Relaxed structures from a DFT study of N on O's site in amorphous In-Zn oxide (In:Zn = 1:5)

They can include metastable forms and reference structures, such as a clean host or a free molecule. Learned potentials proposed many of the starting structures, and made any amorphous part.

A periodic cell (In12NO77Zn60, charge +1), relaxed in r2SCAN:
150
Lattice="12.2385 0 0 0 12.2385 0 0 0 12.2385" pbc="T T T"
Zn 6.237 6.44 0.046
Zn 8.817 8.179 0.02
Zn 6.067 9.797 0.037
Zn 3.547 4.762 0.095
O 9.377 10.062 0.098
Zn 0.793 6.646 0.239
O 2.02 1.705 0.439
O 12.036 8.638 0.39
O 11.204 3.173 0.473
Zn 10.073 4.997 0.515
Zn 1.174 0.002 0.689
Zn 6.376 0.13 0.773
In 10.216 1.352 0.757
Zn 4.212 2.033 0.805
Zn 0.926 3.314 0.846
O 6.516 2.039 0.869
O 11.464 11.942 1.077
O 8.307 4.556 1.382
O 4.496 0.188 1.488
Zn 3.703 10.586 1.548
O 11.441 5.99 1.595
O 4.423 3.863 1.689
Zn 1.072 9.209 1.748
O 6.828 10.656 1.764
O 1.916 7.426 1.873
Zn 10.928 7.881 1.887
Zn 8.733 10.124 1.922
In 4.06 7.199 2.036
O 9.019 8.146 2.009
O 6.102 6.463 2.051
O 1.866 10.945 2.115
Zn 6.159 4.529 2.26
O 9.163 1.331 2.561
Zn 7.38 2.037 2.586
O 1.307 3.539 2.809
O 4.352 9.115 2.83
Zn 7.709 7.098 2.935
Zn 11.127 11.238 2.88
Zn 11.994 4.748 2.968
O 11.742 9.362 3.015
Zn 9.031 4.386 3.079
Zn 3.187 3.98 3.163
Zn 4.441 0.464 3.408
O 3.497 5.928 3.68
Zn 1.659 6.733 3.696
In 6.102 10.175 3.667
O 9.307 10.756 3.704
O 7.137 3.721 3.772
O 6.378 0.879 3.851
O 11.812 0.61 3.989
O 2.695 0.952 4.042
Zn 10.316 1.947 4.029
Zn 0.969 2.03 3.97
O 10.587 3.812 3.983
Zn 1.588 11.616 3.951
O 8.766 6.026 4.211
O 7.163 8.494 4.237
Zn 8.145 12.235 4.465
O 0.266 5.756 4.643
O 4.41 11.038 4.608
O 4.305 3.352 4.732
Zn 3.473 9.322 4.683
Zn 0.132 8.988 4.779
Zn 6.016 2.453 4.958
O 1.922 8.236 4.97
Zn 10.577 6.022 5.107
In 9.09 9.155 5.149
Zn 4.438 5.25 5.294
O 0.589 10.799 5.38
O 9.466 0.981 5.549
O 10.837 7.983 5.531
O 7.027 11.034 5.576
Zn 3.183 2.019 5.669
In 7.79 4.803 5.67
O 1.337 2.576 5.812
Zn 1.052 4.511 5.901
Zn 6.251 7.846 5.884
In 11.156 12.02 6.03
O 6.054 5.899 6.193
O 4.348 8.333 6.275
Zn 5.197 11.717 6.277
O 7.259 2.902 6.457
O 2.873 5.233 6.507
Zn 2.629 7.181 6.505
O 9.526 5.403 6.73
O 4.719 1.347 6.812
O 7.879 8.444 6.803
O 9.85 10.499 6.76
Zn 8.63 1.576 7.2
Zn 11.859 7.904 7.215
Zn 1.285 10.906 7.247
O 3.153 11.103 7.294
In 7.791 10.556 7.548
O 0.175 4.168 7.612
O 0.13 0.316 7.676
Zn 8.933 7.051 7.712
Zn 0.56 2.233 7.806
Zn 5.877 2.72 7.785
Zn 3.235 3.998 7.89
O 1.268 7.081 7.856
Zn 10.424 4.227 7.985
Zn 3.328 0.588 8.148
In 4.23 9.407 8.108
O 0.208 9.611 8.113
O 5.723 10.877 8.101
Zn 5.795 6.1 8.275
O 9.785 2.491 8.395
O 2.516 2.349 8.471
O 5.001 4.353 8.519
O 7.978 0.183 8.592
O 10.471 7.771 8.599
Zn 10.485 9.767 8.616
O 7.617 6.379 8.976
In 0.738 5.493 9.173
O 5.224 7.807 9.175
Zn 1.146 8.562 9.426
O 8.332 9.631 9.377
In 5.915 0.166 9.611
O 6.499 2.183 9.574
Zn 12.127 0.049 9.743
O 10.995 5.005 9.735
Zn 7.117 8.181 9.734
O 2.926 9.197 9.73
Zn 8.551 2.041 9.843
O 3.806 0.267 10.028
O 0.174 1.946 10.023
O 10.77 10.988 10.104
Zn 5.464 3.684 10.345
Zn 10.812 6.949 10.327
Zn 8.352 5.312 10.375
O 0.517 7.136 10.525
In 2.249 2.175 10.605
Zn 11.067 3.246 10.624
O 1.702 4.35 10.624
In 8.738 11.238 10.696
Zn 2.953 10.892 10.818
Zn 4.035 8.062 10.896
O 9.059 3.62 10.977
O 1.111 11.368 11.149
O 6.603 4.848 11.334
O 6.641 11.431 11.296
O 9.002 0.924 11.416
O 4.023 3.042 11.362
O 9.447 6.519 11.574
O 6.91 8.172 11.712
Zn 11.448 10.318 11.876
N 1.625 4.851 12.075
O 4.127 9.781 12.07
Zn 7.603 3.336 12.231
O 4.228 6.66 12.193

A periodic cell (In12NO77Zn60, charge +1), relaxed in HSE06:
150
Lattice="12.2385 0 0 0 12.2385 0 0 0 12.2385" pbc="T T T"
Zn 7.607 3.352 0.001
Zn 8.798 8.172 0.027
Zn 6.075 9.806 0.038
Zn 3.545 4.766 0.088
Zn 6.222 6.439 0.054
O 9.369 10.056 0.106
Zn 0.798 6.641 0.242
O 2.01 1.711 0.413
O 12.035 8.642 0.388
O 11.198 3.163 0.454
Zn 10.078 5.006 0.521
Zn 1.174 -0.001 0.671
In 10.218 1.353 0.741
Zn 6.356 0.137 0.771
Zn 4.174 2.032 0.789
Zn 0.916 3.323 0.842
O 6.531 2.041 0.876
O 11.462 11.953 1.072
O 8.326 4.558 1.383
O 4.488 0.194 1.491
O 11.447 5.987 1.604
Zn 3.707 10.58 1.553
O 4.407 3.855 1.683
Zn 1.069 9.203 1.748
O 6.813 10.657 1.782
O 1.925 7.426 1.882
Zn 10.928 7.883 1.878
Zn 8.712 10.105 1.929
In 4.059 7.196 2.045
O 9.015 8.135 2.006
O 6.094 6.454 2.059
O 1.867 10.943 2.105
Zn 6.139 4.521 2.266
O 9.176 1.336 2.535
Zn 7.388 2.027 2.591
O 1.305 3.543 2.803
O 4.358 9.1 2.837
Zn 7.707 7.095 2.944
Zn 11.123 11.242 2.873
Zn 11.985 4.743 2.986
O 11.743 9.365 3.009
Zn 9.021 4.38 3.09
Zn 3.186 3.988 3.164
Zn 4.45 0.453 3.41
O 3.503 5.932 3.683
Zn 1.666 6.737 3.708
In 6.101 10.158 3.672
O 9.307 10.746 3.704
O 7.136 3.721 3.766
O 6.387 0.88 3.862
Zn 1.568 11.636 3.932
O 11.828 0.61 3.987
O 2.701 0.951 4.041
Zn 10.318 1.93 4.014
Zn 0.983 2.044 3.983
O 10.582 3.795 3.977
O 8.757 6.013 4.218
O 7.17 8.498 4.244
Zn 8.146 12.221 4.478
O 0.259 5.758 4.649
O 4.423 11.024 4.602
O 4.311 3.358 4.731
Zn 3.489 9.298 4.692
Zn 0.126 8.999 4.773
Zn 6.023 2.461 4.953
O 1.915 8.238 4.981
Zn 10.566 6.039 5.112
In 9.084 9.173 5.164
Zn 4.436 5.249 5.305
O 0.58 10.808 5.371
O 9.479 0.969 5.542
O 10.826 8 5.531
O 7.032 11.016 5.575
Zn 3.195 2.017 5.658
In 7.786 4.808 5.673
O 1.354 2.59 5.818
Zn 1.055 4.523 5.921
Zn 6.258 7.848 5.894
In 11.161 12.019 6.027
O 6.063 5.902 6.193
O 4.347 8.332 6.296
Zn 5.196 11.708 6.277
O 7.261 2.917 6.45
O 2.881 5.239 6.523
Zn 2.615 7.183 6.519
O 9.514 5.407 6.729
O 4.721 1.343 6.809
O 7.885 8.457 6.805
O 9.847 10.514 6.756
Zn 8.637 1.583 7.184
Zn 11.847 7.91 7.225
Zn 1.286 10.908 7.232
O 3.155 11.097 7.305
O 0.181 4.17 7.627
In 7.793 10.561 7.55
O 0.124 0.314 7.663
Zn 8.93 7.055 7.718
Zn 0.576 2.231 7.807
Zn 5.888 2.708 7.785
Zn 3.245 3.998 7.905
O 1.248 7.064 7.861
Zn 10.425 4.226 7.975
In 4.236 9.413 8.115
O 0.217 9.608 8.107
O 5.729 10.866 8.096
Zn 3.359 0.583 8.167
Zn 5.801 6.095 8.287
O 9.781 2.493 8.384
O 2.525 2.344 8.482
O 5.013 4.344 8.518
O 7.965 0.188 8.563
O 10.459 7.79 8.604
Zn 10.495 9.784 8.607
O 7.618 6.385 8.984
In 0.709 5.499 9.182
O 5.221 7.812 9.174
Zn 1.155 8.553 9.42
O 8.315 9.652 9.38
In 5.944 0.145 9.608
O 6.497 2.162 9.57
Zn 12.131 0.047 9.742
O 10.978 5.011 9.726
Zn 7.112 8.186 9.733
O 2.932 9.19 9.723
Zn 8.549 2.029 9.832
O 3.86 0.239 10.02
O 0.172 1.95 10.012
O 10.771 10.983 10.108
Zn 5.472 3.661 10.344
Zn 10.805 6.957 10.321
Zn 8.343 5.317 10.395
O 0.509 7.136 10.525
In 2.222 2.22 10.6
Zn 11.046 3.243 10.61
O 1.689 4.375 10.622
In 8.75 11.225 10.711
Zn 2.965 10.892 10.804
Zn 4.048 8.07 10.901
O 9.042 3.606 10.96
O 1.124 11.373 11.135
O 4.007 3.047 11.345
O 6.588 4.847 11.339
O 6.661 11.438 11.302
O 9.041 0.908 11.391
O 9.45 6.524 11.574
O 6.898 8.17 11.71
Zn 11.441 10.322 11.884
N 1.624 4.847 12.05
O 4.136 9.785 12.072
O 4.22 6.669 12.212

A periodic cell (In12NO77Zn60, net moment 1 μB), relaxed in r2SCAN:
150
Lattice="12.2385 0 0 0 12.2385 0 0 0 12.2385" pbc="T T T"
Zn 7.599 3.387 0.018
Zn 6.161 6.484 0.039
O 11.296 3.043 0.15
O 9.335 10.078 0.056
O 2.055 1.696 0.247
Zn 10.202 4.831 0.32
Zn 0.789 6.675 0.38
O 12.001 8.684 0.391
Zn 1.137 0.052 0.704
Zn 6.329 0.222 0.653
Zn 4.105 2.051 0.724
Zn 0.878 3.202 0.694
N 1.891 4.886 0.689
In 10.096 1.495 0.912
O 6.454 2.12 0.866
O 11.425 12.048 1.111
O 8.922 3.763 1.408
O 4.483 0.215 1.466
O 11.441 5.95 1.53
Zn 3.704 10.646 1.558
O 6.822 10.74 1.707
Zn 1.021 9.317 1.756
O 1.891 7.521 1.906
Zn 10.871 7.87 1.852
Zn 8.707 10.133 1.888
O 6.013 6.256 2.045
In 3.998 7.191 1.953
O 8.945 8.116 1.972
O 1.886 11.002 2.188
O 4.256 3.098 2.446
Zn 2.672 4.22 2.405
Zn 7.383 2.132 2.554
O 0.946 3.26 2.739
Zn 5.574 4.459 2.673
O 9.085 1.225 2.759
O 4.375 9.077 2.772
Zn 11.83 4.628 2.943
Zn 7.551 7.165 2.915
Zn 11.176 11.266 2.905
O 11.697 9.336 3.011
Zn 8.863 4.556 3.065
Zn 4.44 1.136 3.212
O 3.522 5.729 3.535
In 6.047 10.363 3.616
Zn 1.647 6.673 3.664
O 9.32 10.699 3.667
O 6.351 0.91 3.817
O 7.04 3.789 3.801
O 11.662 0.603 4.048
Zn 0.963 1.798 3.954
O 10.395 3.923 4.125
O 2.807 1.026 4.219
Zn 10.267 2.04 4.173
O 8.669 6.119 4.199
O 7.061 8.589 4.167
Zn 2.167 11.456 4.176
Zn 8.249 0.023 4.387
O 0.239 5.705 4.526
Zn 3.566 9.123 4.648
O 4.282 10.944 4.653
Zn 0.175 8.995 4.75
O 1.935 8.14 4.932
Zn 6.254 2.314 5.106
Zn 10.557 5.974 5.097
In 9.104 9.119 5.078
Zn 4.366 5.1 5.284
O 0.73 10.781 5.348
O 10.87 7.95 5.512
O 7.054 11.084 5.506
O 9.471 0.964 5.661
O 1.162 2.557 5.74
O 4.664 3.218 5.692
In 7.76 4.839 5.698
Zn 3.05 2.257 5.787
Zn 0.968 4.485 5.833
Zn 6.251 7.852 5.816
In 11.199 11.98 5.999
O 6.013 5.926 6.15
O 4.332 8.229 6.288
Zn 5.223 11.634 6.251
O 2.787 5.204 6.45
Zn 2.587 7.129 6.514
O 7.451 2.938 6.563
O 9.498 5.453 6.748
O 7.907 8.432 6.725
O 9.9 10.441 6.728
Zn 11.833 7.954 7.223
Zn 8.733 1.568 7.336
Zn 1.268 10.85 7.278
O 3.145 11.024 7.282
O 5.183 0.982 7.364
O 0.074 4.173 7.527
In 7.844 10.547 7.491
O 0.144 0.273 7.657
Zn 0.596 2.227 7.724
Zn 5.848 2.811 7.715
Zn 8.96 7.114 7.736
O 1.238 7.116 7.881
Zn 3.348 0.516 8.044
Zn 3.273 4.184 8.043
Zn 10.382 4.25 7.974
O 2.64 2.29 8.119
In 4.205 9.352 8.083
O 5.802 10.661 8.098
Zn 5.812 6.158 8.231
O 0.197 9.599 8.217
O 8.038 0.147 8.617
O 9.891 2.487 8.59
O 5.114 4.414 8.573
O 10.511 7.749 8.676
Zn 10.478 9.775 8.696
O 7.614 6.469 8.978
In 0.744 5.446 9.09
O 5.206 7.81 9.198
In 5.896 0.207 9.373
O 8.391 9.636 9.36
Zn 1.139 8.488 9.505
O 6.516 2.22 9.619
Zn 12.2 0.06 9.726
Zn 7.085 8.269 9.725
O 2.887 9.254 9.719
O 0.382 1.979 9.844
O 2.402 4.493 9.809
O 11.072 4.965 9.766
Zn 8.456 2.093 9.944
O 3.734 0.351 10.011
O 10.749 11.097 10.113
In 2.437 2.195 10.382
Zn 11.011 3.056 10.375
Zn 5.535 3.71 10.381
Zn 8.31 5.385 10.361
Zn 10.882 6.886 10.383
O 0.629 6.989 10.647
In 8.703 11.327 10.665
Zn 2.922 10.961 10.813
O 9.024 3.716 10.928
Zn 4.051 8.194 10.874
O 1.063 11.342 11.198
O 6.579 11.505 11.176
O 4.012 3.243 11.44
O 6.635 4.899 11.423
O 8.942 0.98 11.527
Zn 3.195 5.095 11.498
O 9.461 6.503 11.604
O 6.865 8.208 11.725
Zn 11.4 10.404 11.896
O 4.162 6.717 12.09
O 4.116 9.85 12.06
Zn 8.804 8.192 12.206
Zn 6.066 9.896 12.228

A periodic cell (In12NO77Zn60, net moment 1 μB), relaxed in HSE06:
150
Lattice="12.2385 0 0 0 12.2385 0 0 0 12.2385" pbc="T T T"
Zn 7.6 3.403 0.017
Zn 6.145 6.478 0.038
O 9.315 10.084 0.055
O 2.045 1.697 0.239
O 11.275 3.034 0.168
Zn 10.189 4.843 0.334
Zn 0.757 6.711 0.373
O 11.99 8.689 0.393
Zn 1.149 0.034 0.689
Zn 6.313 0.222 0.651
Zn 4.081 2.052 0.718
Zn 0.855 3.18 0.726
N 1.915 4.851 0.71
In 10.11 1.457 0.879
O 6.478 2.113 0.862
O 11.433 12.036 1.109
O 8.877 3.843 1.406
O 4.478 0.216 1.463
O 11.446 5.952 1.535
Zn 3.718 10.636 1.561
O 6.8 10.732 1.724
Zn 1.017 9.302 1.762
O 1.892 7.501 1.9
Zn 10.862 7.872 1.855
Zn 8.685 10.121 1.892
O 6.004 6.258 2.041
In 3.989 7.173 1.952
O 8.934 8.112 1.964
O 1.897 10.986 2.179
O 4.277 3.089 2.437
Zn 2.684 4.193 2.44
Zn 7.406 2.138 2.546
O 9.116 1.242 2.714
Zn 5.596 4.451 2.655
O 0.949 3.258 2.759
O 4.376 9.047 2.773
Zn 7.549 7.164 2.925
Zn 11.178 11.271 2.912
Zn 11.837 4.632 2.956
O 11.696 9.338 3.009
Zn 8.869 4.549 3.093
Zn 4.462 1.137 3.205
O 3.523 5.726 3.538
In 6.041 10.333 3.622
Zn 1.653 6.673 3.672
O 9.312 10.697 3.668
O 6.38 0.926 3.823
O 7.046 3.797 3.807
Zn 0.973 1.799 3.979
O 11.669 0.603 4.06
O 10.401 3.917 4.126
O 2.823 1.021 4.22
Zn 10.265 2.031 4.157
O 8.661 6.122 4.216
O 7.066 8.588 4.177
Zn 2.173 11.457 4.161
Zn 8.237 0.018 4.392
O 0.234 5.711 4.536
O 4.285 10.925 4.641
Zn 0.169 9.006 4.747
Zn 3.578 9.096 4.65
O 1.929 8.143 4.935
Zn 6.265 2.343 5.096
Zn 10.549 5.991 5.101
In 9.099 9.143 5.094
Zn 4.369 5.104 5.305
O 0.724 10.792 5.338
O 10.858 7.973 5.514
O 7.044 11.066 5.503
O 9.469 0.96 5.648
O 4.667 3.221 5.689
In 7.762 4.851 5.708
Zn 3.064 2.244 5.788
O 1.183 2.566 5.751
Zn 0.973 4.491 5.845
Zn 6.259 7.855 5.829
In 11.197 11.989 5.999
O 6.026 5.931 6.156
Zn 5.219 11.625 6.248
O 4.331 8.231 6.304
O 2.791 5.212 6.461
Zn 2.572 7.133 6.52
O 7.455 2.958 6.561
O 7.912 8.451 6.728
O 9.891 10.464 6.722
O 9.495 5.457 6.751
Zn 11.819 7.956 7.232
Zn 8.734 1.575 7.322
Zn 1.265 10.854 7.26
O 3.145 11.02 7.29
O 5.182 0.977 7.358
O 0.08 4.173 7.535
In 7.836 10.556 7.492
O 0.135 0.273 7.647
Zn 0.609 2.227 7.732
Zn 5.854 2.806 7.712
Zn 8.956 7.119 7.736
O 1.219 7.105 7.881
Zn 10.391 4.249 7.971
Zn 3.369 0.505 8.069
O 2.644 2.279 8.136
Zn 3.269 4.177 8.053
In 4.211 9.359 8.085
O 5.8 10.665 8.103
Zn 5.817 6.149 8.246
O 0.199 9.6 8.205
O 8.031 0.146 8.6
O 9.886 2.49 8.578
O 5.111 4.407 8.569
O 10.5 7.767 8.677
Zn 10.479 9.79 8.684
O 7.617 6.471 8.978
In 0.741 5.446 9.092
O 5.205 7.818 9.19
In 5.908 0.206 9.368
O 8.38 9.652 9.351
Zn 1.148 8.485 9.488
O 6.518 2.209 9.61
Zn 12.197 0.057 9.725
Zn 7.085 8.269 9.716
O 2.896 9.248 9.709
O 2.388 4.499 9.805
O 11.078 4.969 9.761
O 0.383 1.978 9.854
Zn 8.46 2.092 9.934
O 3.751 0.351 10.022
O 10.744 11.091 10.115
In 2.43 2.194 10.383
Zn 11.006 3.065 10.381
Zn 5.529 3.692 10.374
Zn 8.306 5.394 10.38
Zn 10.883 6.886 10.369
O 0.63 6.989 10.641
In 8.702 11.319 10.659
Zn 2.93 10.955 10.803
O 9.022 3.712 10.919
Zn 4.068 8.201 10.872
O 1.072 11.34 11.184
O 6.588 11.512 11.172
O 3.997 3.235 11.423
O 6.621 4.899 11.407
O 8.974 0.966 11.495
Zn 3.182 5.099 11.493
O 9.468 6.516 11.595
O 6.854 8.204 11.713
Zn 11.385 10.406 11.9
O 4.152 6.725 12.096
O 4.126 9.856 12.055
Zn 8.784 8.192 12.207
Zn 6.076 9.901 12.222

A periodic cell (In12NO77Zn60, charge -1), relaxed in r2SCAN:
150
Lattice="12.2385 0 0 0 12.2385 0 0 0 12.2385" pbc="T T T"
Zn 7.591 3.392 0.009
Zn 6.148 6.487 0.031
O 9.316 10.096 0.048
O 11.31 3.06 0.142
O 2.058 1.685 0.23
Zn 10.197 4.84 0.332
O 11.963 8.706 0.408
Zn 0.816 6.593 0.456
Zn 1.131 0.063 0.703
Zn 6.313 0.225 0.661
Zn 4.077 2.045 0.726
Zn 0.915 3.255 0.665
N 1.861 4.956 0.732
In 10.103 1.522 0.91
O 6.47 2.115 0.868
O 11.418 12.059 1.109
O 8.917 3.737 1.409
O 4.476 0.21 1.481
O 11.316 5.96 1.606
Zn 3.693 10.638 1.565
O 6.812 10.747 1.7
Zn 0.987 9.346 1.759
In 3.969 7.186 1.929
Zn 10.853 7.876 1.866
Zn 8.699 10.153 1.883
O 6.013 6.258 2.036
O 1.895 7.62 1.974
O 8.919 8.146 1.97
O 1.879 11.024 2.195
O 4.244 3.099 2.446
Zn 2.65 4.249 2.377
Zn 7.406 2.156 2.549
O 0.929 3.224 2.73
Zn 5.546 4.474 2.679
O 9.1 1.227 2.76
O 4.395 9.073 2.767
Zn 11.857 4.621 2.93
Zn 7.537 7.171 2.904
Zn 11.161 11.282 2.905
Zn 8.887 4.582 3.045
O 11.666 9.355 3.034
Zn 4.44 1.158 3.214
O 3.551 5.746 3.552
In 6.044 10.361 3.61
Zn 1.656 6.678 3.665
O 9.302 10.71 3.667
O 6.362 0.92 3.808
O 7.04 3.808 3.79
Zn 0.976 1.791 3.958
O 11.662 0.602 4.057
O 10.391 3.932 4.135
O 2.822 1.024 4.249
Zn 10.276 2.048 4.176
O 8.677 6.136 4.189
O 7.065 8.593 4.168
Zn 2.184 11.453 4.182
Zn 8.24 0.034 4.388
O 0.257 5.697 4.529
Zn 3.572 9.096 4.631
Zn 0.185 8.994 4.749
O 4.277 10.93 4.654
O 1.935 8.139 4.963
Zn 6.257 2.331 5.085
Zn 10.573 5.966 5.082
In 9.118 9.11 5.062
Zn 4.376 5.103 5.282
O 0.736 10.783 5.349
O 10.881 7.941 5.519
O 7.045 11.089 5.504
O 9.473 0.965 5.662
O 1.152 2.558 5.744
O 4.669 3.217 5.693
In 7.778 4.84 5.681
Zn 3.047 2.257 5.817
Zn 0.978 4.488 5.844
Zn 6.26 7.851 5.811
In 11.201 11.978 5.997
O 6.032 5.925 6.145
Zn 5.219 11.628 6.245
O 4.344 8.223 6.285
O 7.461 2.94 6.546
O 2.801 5.2 6.455
Zn 2.593 7.122 6.526
O 9.51 5.454 6.742
O 7.92 8.432 6.716
O 9.905 10.436 6.719
Zn 11.844 7.937 7.233
Zn 8.736 1.575 7.335
Zn 1.267 10.84 7.276
O 3.145 11.007 7.274
O 5.186 0.975 7.359
O 0.096 4.186 7.546
In 7.846 10.543 7.479
O 0.146 0.268 7.656
Zn 0.597 2.23 7.725
Zn 5.851 2.809 7.69
Zn 8.97 7.113 7.73
O 1.249 7.109 7.899
Zn 3.349 0.497 8.035
Zn 10.404 4.266 7.978
O 2.65 2.275 8.086
Zn 3.279 4.184 8.051
In 4.209 9.344 8.082
O 5.806 10.656 8.097
Zn 5.819 6.16 8.22
O 0.199 9.593 8.219
O 8.047 0.139 8.603
O 9.902 2.498 8.581
O 5.13 4.413 8.551
O 10.514 7.746 8.681
Zn 10.478 9.768 8.693
O 7.619 6.473 8.968
In 0.766 5.45 9.136
O 5.209 7.805 9.191
In 5.901 0.212 9.365
O 8.391 9.638 9.353
Zn 1.132 8.489 9.524
O 6.544 2.222 9.586
Zn 12.203 0.055 9.725
Zn 7.086 8.269 9.722
O 2.889 9.247 9.718
O 0.388 1.974 9.832
O 2.42 4.46 9.805
O 11.077 4.973 9.773
Zn 8.473 2.108 9.94
O 3.736 0.324 9.991
O 10.747 11.095 10.105
In 2.447 2.181 10.373
Zn 11.026 3.064 10.38
Zn 5.554 3.713 10.356
Zn 8.317 5.396 10.357
Zn 10.896 6.899 10.41
O 0.619 7.008 10.671
In 8.7 11.338 10.653
Zn 2.92 10.952 10.817
O 9.028 3.728 10.93
Zn 4.03 8.17 10.875
O 1.06 11.338 11.194
O 6.577 11.516 11.173
O 4.065 3.153 11.389
O 6.641 4.905 11.41
O 8.972 0.989 11.508
Zn 3.161 4.981 11.588
O 9.45 6.516 11.597
O 6.864 8.215 11.716
Zn 11.386 10.413 11.899
O 4.168 6.708 12.083
O 4.11 9.851 12.062
Zn 8.8 8.203 12.207
Zn 6.058 9.9 12.219

A periodic cell (In12NO77Zn60, charge -1), relaxed in HSE06:
150
Lattice="12.2385 0 0 0 12.2385 0 0 0 12.2385" pbc="T T T"
Zn 7.598 3.403 0.012
Zn 6.131 6.481 0.031
O 9.29 10.102 0.047
O 11.301 3.05 0.147
O 2.048 1.684 0.214
Zn 10.195 4.844 0.34
O 11.948 8.718 0.4
Zn 0.821 6.575 0.465
Zn 1.134 0.05 0.685
Zn 6.298 0.226 0.658
Zn 4.047 2.044 0.72
Zn 0.908 3.252 0.674
N 1.869 4.946 0.743
In 10.11 1.507 0.884
O 6.494 2.109 0.868
O 11.418 12.059 1.105
O 8.905 3.771 1.408
O 4.47 0.212 1.479
O 11.322 5.96 1.61
Zn 3.703 10.628 1.568
O 6.791 10.739 1.719
Zn 0.979 9.334 1.753
In 3.958 7.17 1.929
Zn 10.85 7.879 1.853
Zn 8.677 10.137 1.889
O 6.005 6.259 2.034
O 1.897 7.614 1.977
O 8.911 8.138 1.961
O 1.885 11.012 2.182
O 4.255 3.094 2.433
Zn 2.655 4.238 2.386
Zn 7.422 2.15 2.546
O 9.125 1.235 2.727
O 0.933 3.223 2.738
Zn 5.563 4.465 2.662
O 4.395 9.046 2.77
Zn 11.863 4.622 2.943
Zn 7.538 7.168 2.914
Zn 11.161 11.29 2.907
O 11.664 9.361 3.026
Zn 8.896 4.561 3.066
Zn 4.453 1.16 3.208
O 3.551 5.747 3.554
In 6.037 10.327 3.616
Zn 1.663 6.681 3.676
O 9.296 10.705 3.669
O 6.381 0.935 3.82
O 7.046 3.813 3.791
Zn 0.985 1.8 3.975
O 11.672 0.602 4.069
O 10.4 3.922 4.138
Zn 10.275 2.036 4.165
O 8.671 6.126 4.195
O 7.073 8.589 4.179
Zn 2.18 11.456 4.164
O 2.833 1.019 4.252
Zn 8.232 0.026 4.393
O 0.251 5.705 4.537
Zn 3.58 9.075 4.637
O 4.282 10.911 4.643
Zn 0.175 9.003 4.742
O 1.927 8.144 4.97
Zn 6.264 2.36 5.079
Zn 10.564 5.983 5.082
In 9.113 9.136 5.083
Zn 4.375 5.11 5.3
O 0.729 10.79 5.342
O 10.867 7.964 5.523
O 7.039 11.069 5.5
O 9.473 0.958 5.653
O 1.168 2.572 5.75
O 4.669 3.223 5.689
In 7.78 4.852 5.686
Zn 3.057 2.25 5.816
Zn 6.267 7.854 5.826
Zn 0.981 4.498 5.859
In 11.201 11.985 5.997
O 6.045 5.929 6.15
Zn 5.218 11.62 6.24
O 4.343 8.225 6.302
O 7.465 2.96 6.543
O 2.805 5.211 6.467
Zn 2.577 7.129 6.535
O 9.506 5.459 6.742
O 7.924 8.45 6.722
O 9.896 10.459 6.716
Zn 11.83 7.941 7.247
Zn 8.739 1.583 7.323
Zn 1.264 10.84 7.261
O 3.144 11.002 7.282
O 5.189 0.97 7.351
In 7.84 10.553 7.484
O 0.139 0.267 7.644
O 0.103 4.189 7.558
Zn 0.611 2.23 7.729
Zn 5.858 2.805 7.689
Zn 8.968 7.118 7.735
O 1.231 7.099 7.903
Zn 10.413 4.269 7.976
Zn 3.371 0.487 8.052
O 2.658 2.264 8.092
Zn 3.276 4.178 8.059
In 4.216 9.352 8.085
O 5.804 10.661 8.1
Zn 5.825 6.152 8.234
O 0.2 9.594 8.216
O 8.04 0.142 8.591
O 9.896 2.503 8.57
O 5.128 4.407 8.551
O 10.503 7.762 8.69
Zn 10.478 9.782 8.689
O 7.622 6.474 8.972
In 0.764 5.451 9.143
O 5.208 7.812 9.183
O 8.378 9.655 9.348
In 5.911 0.213 9.36
Zn 1.14 8.484 9.517
O 6.545 2.212 9.58
Zn 12.202 0.051 9.721
Zn 7.085 8.27 9.714
O 2.898 9.24 9.709
O 0.394 1.971 9.833
O 2.405 4.458 9.802
O 11.083 4.977 9.77
Zn 8.478 2.107 9.933
O 3.753 0.325 9.996
O 10.739 11.096 10.109
In 2.443 2.177 10.367
Zn 11.027 3.072 10.38
Zn 5.554 3.699 10.352
Zn 8.314 5.406 10.379
Zn 10.904 6.903 10.408
O 0.624 7.004 10.672
In 8.697 11.335 10.651
Zn 2.928 10.947 10.805
O 9.026 3.724 10.922
Zn 4.044 8.175 10.875
O 1.069 11.339 11.179
O 6.583 11.524 11.169
O 4.056 3.142 11.372
O 6.631 4.902 11.406
O 8.993 0.98 11.488
Zn 3.149 4.97 11.587
O 9.458 6.525 11.596
O 6.851 8.21 11.706
Zn 11.362 10.422 11.907
O 4.157 6.713 12.091
O 4.118 9.855 12.058
Zn 8.779 8.203 12.207
Zn 6.066 9.905 12.215
